Relaxed structures: Fd-3m YIr2(100) on Fm-3m CdO(100)

2 cells of YIr2(100) on 5 of CdO(100), with [010] along [01-3]; the film is strained by −1.0% and −1.0% in the plane and +1.3% along its normal. The learned potential PET-MAD placed the film on the substrate, for up to three pairs of terminations. DFT then relaxed up to 6 Å on each side of the interface, with the rest of the substrate held and the rest of the film rigid, and the same atoms of each slab alone.

The interface (50 Cd, 28 Ir, 50 O and 14 Y atoms), relaxed in r2SCAN+rVV10:
142
Lattice="3.3274 6.6548 0 -6.6548 3.3274 0 0 0 50.4" pbc="T T F"
Cd -1.663 1.662 7.574
O -3.328 3.326 7.567
O 0 3.326 7.567
Cd -4.99 4.989 7.574
Cd -1.663 4.989 7.574
Cd 1.665 4.989 7.574
O -3.328 6.654 7.567
O 0 6.654 7.567
O 3.327 6.654 7.567
Cd -1.663 8.317 7.574
O -1.668 1.662 9.911
Cd -3.33 3.325 9.898
Cd -0.003 3.325 9.898
O -4.995 4.989 9.911
O -1.668 4.989 9.911
O 1.66 4.989 9.911
Cd -3.33 6.653 9.898
Cd -0.003 6.653 9.898
Cd 3.325 6.653 9.898
O -1.668 8.317 9.911
O 0 0 12.239
Cd -1.664 1.664 12.239
O -3.327 3.327 12.239
O 0 3.327 12.239
Cd -4.991 4.991 12.239
Cd -1.664 4.991 12.239
Cd 1.664 4.991 12.239
O -3.327 6.655 12.239
O 0 6.655 12.239
Cd -1.664 8.319 12.239
Cd 0 0 14.592
O -1.664 1.664 14.592
Cd -3.327 3.327 14.592
Cd 0 3.327 14.592
O -4.991 4.991 14.592
O -1.664 4.991 14.592
O 1.664 4.991 14.592
Cd -3.327 6.655 14.592
Cd 0 6.655 14.592
O -1.664 8.319 14.592
O 0 0 16.944
Cd -1.664 1.664 16.944
O -3.327 3.327 16.944
O 0 3.327 16.944
Cd -4.991 4.991 16.944
Cd -1.664 4.991 16.944
Cd 1.664 4.991 16.944
O -3.327 6.655 16.944
O 0 6.655 16.944
Cd -1.664 8.319 16.944
Cd 0 0 19.297
O -1.664 1.664 19.297
Cd -3.327 3.327 19.297
Cd 0 3.327 19.297
O -4.991 4.991 19.297
O -1.664 4.991 19.297
O 1.664 4.991 19.297
Cd -3.327 6.655 19.297
Cd 0 6.655 19.297
O -1.664 8.319 19.297
O 0 0 21.65
Cd -1.664 1.664 21.65
O -3.327 3.327 21.65
O 0 3.327 21.65
Cd -4.991 4.991 21.65
Cd -1.664 4.991 21.65
Cd 1.664 4.991 21.65
O -3.327 6.655 21.65
O 0 6.655 21.65
Cd -1.664 8.319 21.65
Cd 0 0 24.003
O -1.664 1.664 24.003
Cd -3.327 3.327 24.003
Cd 0 3.327 24.003
O -4.991 4.991 24.003
O -1.664 4.991 24.003
O 1.664 4.991 24.003
Cd -3.327 6.655 24.003
Cd 0 6.655 24.003
O -1.664 8.319 24.003
Cd -1.665 4.999 26.175
O -0.069 3.263 26.334
O -0.004 0.003 26.382
Cd -1.736 1.562 26.351
O -3.389 3.399 26.403
Cd 1.743 4.941 26.369
Cd -5.072 5.042 26.362
O 0.061 6.585 26.402
O -3.26 6.721 26.352
Cd -1.602 8.418 26.367
O -1.656 4.991 28.342
Cd -0.694 3.081 28.585
Cd -2.642 6.893 28.639
Cd -3.627 4.044 28.779
O 2.123 4.669 28.797
O -5.475 5.306 28.794
Cd 0.296 5.954 28.798
O -1.956 1.301 28.872
O -1.4 8.701 28.855
Cd 3.317 6.656 29.276
Y -3.351 1.677 30.513
Y 1.638 3.326 30.472
Ir -2.876 4.614 31.567
Ir -0.517 5.402 31.571
Ir -5.512 3.73 31.788
Ir 2.112 6.277 31.775
Y -0.853 2.501 32.665
Y -2.535 7.514 32.663
Ir 1.138 4.564 33.447
Ir -3.687 2.952 33.453
Ir -4.525 5.449 33.451
Ir 0.303 7.063 33.455
Y -1.694 5.007 34.52
Y 3.295 6.67 34.486
Ir -2.114 2.069 35.394
Ir 0.402 2.911 35.39
Ir -3.791 7.105 35.389
Ir -1.275 7.946 35.393
Y -4.189 4.175 36.337
Y 0.802 5.839 36.337
Ir -0.446 1.263 37.287
Ir -1.278 3.759 37.289
Ir -2.109 6.254 37.287
Ir -2.942 8.75 37.289
Y -3.354 1.68 38.263
Y 1.637 3.344 38.263
Ir -5.46 3.751 39.211
Ir -2.912 4.601 39.216
Ir -0.468 5.415 39.211
Ir 2.079 6.265 39.216
Y -0.855 2.514 40.202
Y -2.518 7.505 40.202
Ir -3.778 2.954 41.075
Ir 1.214 4.618 41.075
Ir -4.591 5.387 41.089
Ir 0.4 7.051 41.089
Y -0.023 0.022 42.254
Y -1.687 5.013 42.254
Ir -2.07 2.109 42.837
Ir -3.734 7.1 42.837
Ir 0.35 2.915 42.852
Ir -1.314 7.906 42.852

The strained slab of Fd-3m YIr2(100) alone (28 Ir and 14 Y atoms), relaxed in r2SCAN+rVV10:
42
Lattice="3.3274 6.6548 0 -6.6548 3.3274 0 0 0 25.6" pbc="T T F"
Y 1.638 3.311 6.768
Y -0.032 8.317 6.768
Ir -5.524 3.742 7.651
Ir -2.876 4.626 7.652
Ir -0.531 5.407 7.652
Ir 2.114 6.29 7.652
Y -0.87 2.516 8.704
Y -2.533 7.506 8.704
Ir -3.779 2.926 9.446
Ir 1.212 4.59 9.444
Ir -4.611 5.418 9.466
Ir 0.381 7.082 9.466
Y -0.038 0.021 10.497
Y -1.701 5.012 10.498
Ir -2.13 2.099 11.402
Ir 0.39 2.939 11.403
Ir -3.793 7.09 11.402
Ir -1.274 7.93 11.403
Y -4.196 4.181 12.343
Y 0.795 5.845 12.343
Ir -0.453 1.269 13.293
Ir -1.285 3.766 13.296
Ir -2.117 6.26 13.293
Ir -2.949 8.757 13.296
Y -3.361 1.686 14.269
Y 1.63 3.35 14.269
Ir -5.467 3.757 15.217
Ir -2.92 4.608 15.222
Ir -0.476 5.421 15.217
Ir 2.071 6.272 15.222
Y -0.862 2.52 16.208
Y -2.526 7.511 16.208
Ir -3.785 2.961 17.082
Ir 1.206 4.624 17.082
Ir -4.598 5.393 17.095
Ir 0.393 7.057 17.095
Y -0.03 0.028 18.26
Y -1.694 5.019 18.26
Ir -2.078 2.116 18.843
Ir -3.741 7.107 18.843
Ir 0.342 2.921 18.858
Ir -1.321 7.912 18.858

The interface (50 Cd, 28 Ir, 50 O and 14 Y atoms), relaxed in r2SCAN+rVV10:
142
Lattice="3.3274 6.6548 0 -6.6548 3.3274 0 0 0 50.4" pbc="T T F"
Cd -1.663 1.662 7.431
O -3.328 3.326 7.424
O 0 3.326 7.424
Cd -4.99 4.989 7.431
Cd -1.663 4.989 7.431
Cd 1.665 4.989 7.431
O -3.328 6.654 7.424
O 0 6.654 7.424
O 3.327 6.654 7.424
Cd -1.663 8.317 7.431
O -1.668 1.662 9.767
Cd -3.33 3.325 9.755
Cd -0.003 3.325 9.755
O -4.995 4.989 9.767
O -1.668 4.989 9.767
O 1.66 4.989 9.767
Cd -3.33 6.653 9.755
Cd -0.003 6.653 9.755
Cd 3.325 6.653 9.755
O -1.668 8.317 9.767
O 0 0 12.095
Cd -1.664 1.664 12.095
O -3.327 3.327 12.095
O 0 3.327 12.095
Cd -4.991 4.991 12.095
Cd -1.664 4.991 12.095
Cd 1.664 4.991 12.095
O -3.327 6.655 12.095
O 0 6.655 12.095
Cd -1.664 8.319 12.095
Cd 0 0 14.448
O -1.664 1.664 14.448
Cd -3.327 3.327 14.448
Cd 0 3.327 14.448
O -4.991 4.991 14.448
O -1.664 4.991 14.448
O 1.664 4.991 14.448
Cd -3.327 6.655 14.448
Cd 0 6.655 14.448
O -1.664 8.319 14.448
O 0 0 16.801
Cd -1.664 1.664 16.801
O -3.327 3.327 16.801
O 0 3.327 16.801
Cd -4.991 4.991 16.801
Cd -1.664 4.991 16.801
Cd 1.664 4.991 16.801
O -3.327 6.655 16.801
O 0 6.655 16.801
Cd -1.664 8.319 16.801
Cd 0 0 19.154
O -1.664 1.664 19.154
Cd -3.327 3.327 19.154
Cd 0 3.327 19.154
O -4.991 4.991 19.154
O -1.664 4.991 19.154
O 1.664 4.991 19.154
Cd -3.327 6.655 19.154
Cd 0 6.655 19.154
O -1.664 8.319 19.154
O 0 0 21.507
Cd -1.664 1.664 21.507
O -3.327 3.327 21.507
O 0 3.327 21.507
Cd -4.991 4.991 21.507
Cd -1.664 4.991 21.507
Cd 1.664 4.991 21.507
O -3.327 6.655 21.507
O 0 6.655 21.507
Cd -1.664 8.319 21.507
Cd 0 0 23.86
O -1.664 1.664 23.86
Cd -3.327 3.327 23.86
Cd 0 3.327 23.86
O -4.991 4.991 23.86
O -1.664 4.991 23.86
O 1.664 4.991 23.86
Cd -3.327 6.655 23.86
Cd 0 6.655 23.86
O -1.664 8.319 23.86
Cd -1.658 1.666 26.105
Cd 1.688 4.978 26.15
O 0.082 3.34 26.159
Cd -4.98 4.986 26.172
Cd -1.682 5.019 26.18
O -0.001 6.642 26.233
Cd -1.659 8.306 26.233
O -3.39 3.374 26.293
O -3.29 9.92 26.364
O -3.35 6.672 26.489
O -1.635 1.743 28.3
Cd -0.017 3.258 28.385
O -1.449 5.022 28.516
Cd 0.082 6.745 28.504
Cd -3.189 3.346 28.583
Cd 3.075 6.442 28.598
Cd -3.177 6.613 28.838
O -1.579 8.361 28.985
O 1.609 4.456 29.344
O -5.44 4.992 29.613
Ir -1.325 5.309 30.754
Ir -3.835 4.654 30.907
Ir 1.222 6.25 30.939
Ir -6.309 3.882 31.094
Y -1.028 8.275 31.179
Y 0.975 3.451 31.286
Ir -2.046 3.719 32.625
Ir -1.416 1.297 32.695
Ir -2.859 6.294 32.657
Ir -3.746 8.702 32.73
Y -0.038 5.843 33.524
Y -4.986 4.157 33.58
Ir -2.968 2.103 34.589
Ir -0.43 2.939 34.578
Ir -4.611 7.027 34.56
Ir -2.079 7.886 34.581
Y -2.503 4.997 35.49
Y 2.467 6.658 35.477
Ir -4.595 2.917 36.466
Ir 0.396 4.581 36.466
Ir -5.427 5.412 36.464
Ir -0.436 7.076 36.464
Y -1.683 2.501 37.417
Y -3.347 7.493 37.417
Ir -6.264 3.746 38.383
Ir -3.757 4.586 38.38
Ir -1.273 5.41 38.383
Ir 1.234 6.25 38.38
Y 0.814 3.334 39.278
Y -0.85 8.325 39.278
Ir -1.265 1.259 40.315
Ir -2.095 3.742 40.311
Ir -2.929 6.25 40.315
Ir -3.759 8.733 40.311
Y -5.009 4.166 41.088
Y -0.018 5.829 41.088
Ir -3.005 2.056 42.165
Ir -0.36 2.946 42.163
Ir -4.669 7.048 42.165
Ir -2.024 7.937 42.163
Y -2.515 4.991 43.019
Y 2.476 6.655 43.019

The strained slab of Fd-3m YIr2(100) alone (28 Ir and 14 Y atoms), relaxed in r2SCAN+rVV10:
42
Lattice="3.3274 6.6548 0 -6.6548 3.3274 0 0 0 25.6" pbc="T T F"
Ir -6.19 3.745 6.772
Ir -3.773 4.551 6.781
Ir -1.199 5.409 6.772
Ir 1.219 6.215 6.781
Y 0.837 3.315 7.354
Y -0.827 8.306 7.354
Ir -1.249 1.262 8.543
Ir -2.063 3.701 8.537
Ir -2.913 6.253 8.543
Ir -3.727 8.692 8.537
Y -4.986 4.146 9.406
Y 0.006 5.81 9.406
Ir -2.94 2.056 10.383
Ir -0.374 2.913 10.384
Ir -4.604 7.047 10.383
Ir -2.038 7.904 10.384
Y -2.489 4.979 11.328
Y 2.502 6.642 11.328
Ir -4.569 2.9 12.305
Ir 0.422 4.563 12.305
Ir -5.401 5.395 12.302
Ir -0.409 7.058 12.302
Y -1.657 2.484 13.255
Y -3.321 7.475 13.255
Ir -6.237 3.728 14.221
Ir -3.73 4.568 14.219
Ir -1.246 5.392 14.221
Ir 1.261 6.232 14.219
Y 0.84 3.316 15.116
Y -0.824 8.307 15.116
Ir -2.069 3.724 16.149
Ir -3.732 8.716 16.149
Ir -1.239 1.242 16.154
Ir -2.902 6.233 16.154
Y -4.982 4.148 16.926
Y 0.009 5.811 16.926
Ir -2.979 2.039 18.004
Ir -0.334 2.929 18.001
Ir -4.643 7.03 18.004
Ir -1.998 7.92 18.001
Y -2.488 4.973 18.858
Y 2.503 6.637 18.858

The interface (50 Cd, 28 Ir, 50 O and 14 Y atoms), relaxed in r2SCAN+rVV10:
142
Lattice="3.3274 6.6548 0 -6.6548 3.3274 0 0 0 50.4" pbc="T T F"
Cd -1.663 1.662 7.286
O -3.328 3.326 7.279
O 0 3.326 7.279
Cd -4.99 4.989 7.286
Cd -1.663 4.989 7.286
Cd 1.665 4.989 7.286
O -3.328 6.654 7.279
O 0 6.654 7.279
O 3.327 6.654 7.279
Cd -1.663 8.317 7.286
O -1.668 1.662 9.622
Cd -3.33 3.325 9.61
Cd -0.003 3.325 9.61
O -4.995 4.989 9.622
O -1.668 4.989 9.622
O 1.66 4.989 9.622
Cd -3.33 6.653 9.61
Cd -0.003 6.653 9.61
Cd 3.325 6.653 9.61
O -1.668 8.317 9.622
O 0 0 11.95
Cd -1.664 1.664 11.95
O -3.327 3.327 11.95
O 0 3.327 11.95
Cd -4.991 4.991 11.95
Cd -1.664 4.991 11.95
Cd 1.664 4.991 11.95
O -3.327 6.655 11.95
O 0 6.655 11.95
Cd -1.664 8.319 11.95
Cd 0 0 14.303
O -1.664 1.664 14.303
Cd -3.327 3.327 14.303
Cd 0 3.327 14.303
O -4.991 4.991 14.303
O -1.664 4.991 14.303
O 1.664 4.991 14.303
Cd -3.327 6.655 14.303
Cd 0 6.655 14.303
O -1.664 8.319 14.303
O 0 0 16.656
Cd -1.664 1.664 16.656
O -3.327 3.327 16.656
O 0 3.327 16.656
Cd -4.991 4.991 16.656
Cd -1.664 4.991 16.656
Cd 1.664 4.991 16.656
O -3.327 6.655 16.656
O 0 6.655 16.656
Cd -1.664 8.319 16.656
Cd 0 0 19.009
O -1.664 1.664 19.009
Cd -3.327 3.327 19.009
Cd 0 3.327 19.009
O -4.991 4.991 19.009
O -1.664 4.991 19.009
O 1.664 4.991 19.009
Cd -3.327 6.655 19.009
Cd 0 6.655 19.009
O -1.664 8.319 19.009
O 0 0 21.362
Cd -1.664 1.664 21.362
O -3.327 3.327 21.362
O 0 3.327 21.362
Cd -4.991 4.991 21.362
Cd -1.664 4.991 21.362
Cd 1.664 4.991 21.362
O -3.327 6.655 21.362
O 0 6.655 21.362
Cd -1.664 8.319 21.362
Cd 0 0 23.715
O -1.664 1.664 23.715
Cd -3.327 3.327 23.715
Cd 0 3.327 23.715
O -4.991 4.991 23.715
O -1.664 4.991 23.715
O 1.664 4.991 23.715
Cd -3.327 6.655 23.715
Cd 0 6.655 23.715
O -1.664 8.319 23.715
Cd -1.668 1.667 26.049
Cd -5.015 4.979 26.027
Cd -1.676 4.988 25.973
Cd 1.695 4.971 26.009
O 0.054 6.682 26.039
O 0.006 3.275 26.069
O -3.352 6.647 26.141
Cd -1.67 8.296 26.074
O -3.393 3.313 26.18
O -3.308 9.971 26.218
O -1.61 5.042 28.218
Cd -0.159 3.379 28.32
Cd 0.108 6.58 28.29
Cd -3.465 3.474 28.448
O 1.641 4.896 28.401
Cd -3.262 6.484 28.441
Cd -3.319 9.94 28.526
O -1.671 1.59 28.663
O -1.46 8.183 28.674
O -5.253 5.025 28.815
Ir 2.356 4.765 30.345
Ir -2.026 2.625 30.529
Y -1.293 7.758 30.833
Y 0.913 2.174 30.927
Ir -3.855 3.679 32.133
Ir -1.444 4.545 32.108
Ir -3.152 9.534 32.131
Ir 0.999 5.423 32.259
Y -1.853 1.587 33.036
Y -3.522 6.634 33.059
Ir 0.161 3.761 34
Ir -5.61 4.641 33.956
Ir -0.698 6.31 34.002
Ir -1.494 8.765 33.979
Y -2.716 4.159 34.934
Y 2.267 5.841 34.972
Ir -0.663 2.094 35.888
Ir -4.821 6.282 35.893
Ir -2.348 7.122 35.905
Ir 0.165 7.941 35.904
Y -5.235 3.366 36.839
Y -0.244 5.03 36.839
Ir -2.324 2.951 37.791
Ir -3.155 5.446 37.789
Ir 1.836 7.109 37.789
Ir -3.987 7.942 37.791
Y 0.557 2.523 38.741
Y -1.106 7.514 38.741
Ir -3.97 3.784 39.736
Ir -1.5 4.608 39.716
Ir 1.021 5.447 39.736
Ir -3.164 9.599 39.716
Y -2.001 1.669 40.621
Y -3.664 6.66 40.621
Ir 0.134 3.734 41.55
Ir -5.709 4.617 41.559
Ir -0.718 6.281 41.559
Ir -1.53 8.725 41.55
Y -2.852 4.158 42.583
Y 2.139 5.822 42.583
Ir -0.964 2.01 43.125
Ir -2.628 7.001 43.125

The strained slab of Fd-3m YIr2(100) alone (28 Ir and 14 Y atoms), relaxed in r2SCAN+rVV10:
42
Lattice="3.3274 6.6548 0 -6.6548 3.3274 0 0 0 25.6" pbc="T T F"
Ir -2.237 2.631 6.544
Ir -3.901 7.622 6.545
Y 0.617 2.366 7.073
Y -1.046 7.358 7.073
Ir -3.955 3.706 8.123
Ir -1.514 4.519 8.118
Ir 1.036 5.37 8.123
Ir -3.177 9.51 8.118
Y -1.893 1.566 9.022
Y -3.557 6.558 9.022
Ir 0.161 3.713 9.926
Ir -5.676 4.591 9.926
Ir -0.685 6.254 9.926
Ir -1.502 8.705 9.926
Y -2.743 4.124 10.915
Y 2.248 5.788 10.915
Ir -0.678 2.073 11.862
Ir -4.835 6.234 11.869
Ir -2.341 7.064 11.862
Ir 0.156 7.897 11.869
Y -5.243 3.322 12.8
Y -0.252 4.985 12.8
Ir -2.332 2.906 13.753
Ir -3.164 5.401 13.75
Ir 1.828 7.065 13.75
Ir -3.996 7.897 13.753
Y 0.549 2.478 14.702
Y -1.115 7.469 14.702
Ir -3.978 3.739 15.697
Ir -1.509 4.563 15.677
Ir 1.013 5.403 15.697
Ir -3.172 9.554 15.677
Y -2.009 1.624 16.582
Y -3.673 6.615 16.582
Ir 0.125 3.689 17.512
Ir -5.717 4.573 17.52
Ir -0.726 6.236 17.52
Ir -1.538 8.68 17.512
Y -2.86 4.113 18.544
Y 2.131 5.777 18.544
Ir -0.973 1.965 19.087
Ir -2.637 6.956 19.087
